Relaxed surfaces of Zr10In3Bi3 (P-62m)

Miller indices refer to the conventional cell with roughly a = 8.6 Å, c = 5.8 Å. A slab's termination, or an adsorbate's site, needn't be the most stable one. Unless it was free, the lattice is the bulk crystal's, which may come from another functional.

A (0001) slab (6 Bi, 6 In and 20 Zr atoms), relaxed in r2SCAN with the first 16 atoms held:
32
Lattice="8.6014 0 0 -4.3007 7.449 0 0 0 25.171" pbc="T T F"
Zr 4.301 2.483 10.359
Zr 0 4.966 10.359
Bi 3.395 0 11.843
Zr 6.519 0 11.843
Zr 1.041 1.804 11.843
Bi -1.698 2.94 11.843
Bi 2.603 4.509 11.843
Zr -3.259 5.645 11.843
Zr 4.301 2.483 13.328
Zr 0 4.966 13.328
Zr 2.141 0 14.757
In 5.259 0 14.757
Zr -1.07 1.854 14.757
In 1.671 2.894 14.757
In -2.63 4.555 14.757
Zr 3.23 5.595 14.757
Zr 4.301 2.483 7.598
Zr 0 4.966 7.598
In 5.216 0 8.766
In 1.693 2.932 8.766
In -2.608 4.517 8.766
Zr 2.045 0 9.15
Zr -1.023 1.771 9.15
Zr 3.278 5.678 9.15
Zr 4.301 2.483 16.356
Zr 0 4.966 16.356
Zr 6.734 0 17.352
Zr 0.934 1.617 17.352
Zr -3.367 5.832 17.352
Bi 3.404 0 17.828
Bi -1.702 2.948 17.828
Bi 2.599 4.501 17.828

A (10-12) slab (12 Bi, 12 In and 40 Zr atoms), relaxed in r2SCAN with the first 28 atoms held:
64
Lattice="8.6014 0 0 0 15.9973 0 0 0 25.2832" pbc="T T F"
Zr 1.041 4.864 10.628
Zr 3.23 12.91 10.609
Zr 4.301 0.331 10.807
Zr 0 8.35 10.858
Bi 3.395 3.185 11.285
Zr 6.519 3.185 11.285
In 0.959 11.183 11.285
Zr 6.441 11.183 11.285
Zr 0 14.016 11.711
Zr 4.301 6.038 11.763
Zr 1.041 1.505 11.942
Zr 3.23 9.457 11.96
In 5.972 8.488 12.339
Bi 6.904 0.446 12.356
In 1.671 6.941 12.944
Bi 2.603 14.983 12.927
Zr 7.531 5.973 13.323
Zr 5.342 13.924 13.341
Zr 0 9.392 13.521
Zr 4.301 1.413 13.572
Zr 2.141 4.246 13.998
In 5.259 4.246 13.998
Zr 2.218 12.245 13.998
Bi 7.696 12.245 13.998
Zr 4.301 7.079 14.425
Zr 0 15.098 14.476
Zr 7.531 2.52 14.674
Zr 5.342 10.565 14.655
In 1.605 4.659 7.319
Bi 2.686 12.676 7.35
Bi 7.726 9.97 8.122
Zr 0.106 7.087 8.197
Zr 4.192 15.128 8.176
In 5.251 1.969 8.302
Zr 7.878 3.362 8.567
Zr 5.119 11.464 8.555
Zr 2.13 2.163 8.766
Zr 2.218 10.182 8.834
Zr 4.24 4.709 8.883
Zr 0.076 12.829 8.966
Zr 7.51 0.4 9.427
Bi 2.717 7.314 9.437
Zr 5.383 8.588 9.489
In 1.629 15.378 9.554
Bi 6.826 5.897 10.056
In 6.028 13.865 10.094
In 1.727 1.564 15.189
Bi 2.525 9.533 15.227
In 5.929 0.051 15.729
Zr 1.082 6.841 15.794
Bi 7.018 8.115 15.846
Zr 3.209 15.029 15.856
Zr 4.376 2.6 16.318
Zr 6.519 5.247 16.449
Zr 8.541 10.72 16.401
Zr 6.431 13.266 16.517
Zr 0.818 3.965 16.728
Zr 3.577 12.068 16.716
In 0.95 13.46 16.981
Zr 8.493 0.301 17.107
Zr 4.407 8.342 17.086
Bi 3.425 5.459 17.161
Bi 6.987 2.753 17.934
In 5.905 10.77 17.964

A (11-22) slab (15 Bi, 15 In and 50 Zr atoms), relaxed in r2SCAN with the first 22 atoms held:
80
Lattice="10.3897 0 0 0 14.8981 0 0 0 26.016" pbc="T T F"
Zr 0.595 5.595 11.187
Zr 0.595 9.303 11.187
Bi 5.653 7.449 11.279
In 9.304 0 12.325
Zr 4.041 1.804 12.371
Zr 4.041 13.095 12.371
In 8.715 4.555 12.724
In 8.715 10.343 12.724
Zr 0.51 2.483 12.97
Zr 5.736 4.966 13.016
Zr 3.067 7.449 13.031
Zr 8.326 7.449 12.988
Zr 5.736 9.932 13.016
Zr 0.51 12.415 12.97
Bi 2.748 4.509 13.247
Bi 2.748 10.389 13.247
Zr 7.424 1.854 13.599
Zr 7.424 13.044 13.599
Bi 2.092 0 13.691
In 5.744 7.449 14.737
Zr 0.481 5.645 14.783
Zr 0.481 9.253 14.783
In 5.974 0 7.448
In 5.264 4.562 7.716
In 5.264 10.336 7.716
Zr 1.033 1.742 7.958
Zr 1.033 13.157 7.958
Bi 9.773 4.511 8.075
Bi 9.773 10.387 8.075
Zr 7.39 2.633 8.157
Zr 2.361 4.836 8.196
Zr 2.361 10.062 8.196
Zr 7.39 12.265 8.157
Zr 5.133 7.449 8.345
Bi 8.993 0 8.441
Zr 4.134 1.817 8.908
Zr 9.964 7.449 8.865
Zr 4.134 13.081 8.908
In 2.451 7.449 9.726
Zr 7.602 5.611 9.946
Zr 7.602 9.287 9.946
In 1.909 2.946 10.438
In 1.909 11.952 10.438
Zr 1.522 0 10.491
Zr 9.317 2.424 10.478
Zr 4.089 4.976 10.516
Zr 4.089 9.922 10.516
Zr 9.317 12.474 10.478
Zr 6.532 0 10.569
Bi 6.326 2.937 10.882
Bi 6.326 11.961 10.882
In 5.176 2.884 15.147
In 5.176 12.014 15.147
Zr 4.86 0 15.444
Zr 9.865 0 15.522
Zr 2.2 2.453 15.519
Bi 9.577 2.987 15.516
Zr 7.337 5.016 15.451
Zr 7.337 9.882 15.451
Bi 9.577 11.911 15.516
Zr 2.2 12.445 15.519
Zr 3.927 5.521 16.018
Zr 3.927 9.377 16.018
Bi 9.033 7.449 16.471
Zr 1.67 7.449 17.033
Zr 7.388 1.874 17.132
Zr 7.388 13.024 17.132
In 2.232 0 17.309
Zr 6.205 7.449 17.567
In 1.664 4.514 17.762
In 1.664 10.384 17.762
Zr 3.962 2.406 17.857
Zr 9.064 4.711 17.854
Zr 9.064 10.187 17.854
Zr 3.962 12.492 17.857
Zr 0.129 1.885 18.086
Zr 0.129 13.013 18.086
Bi 6.057 4.545 18.337
Bi 6.057 10.353 18.337
Bi 5.616 0 18.607
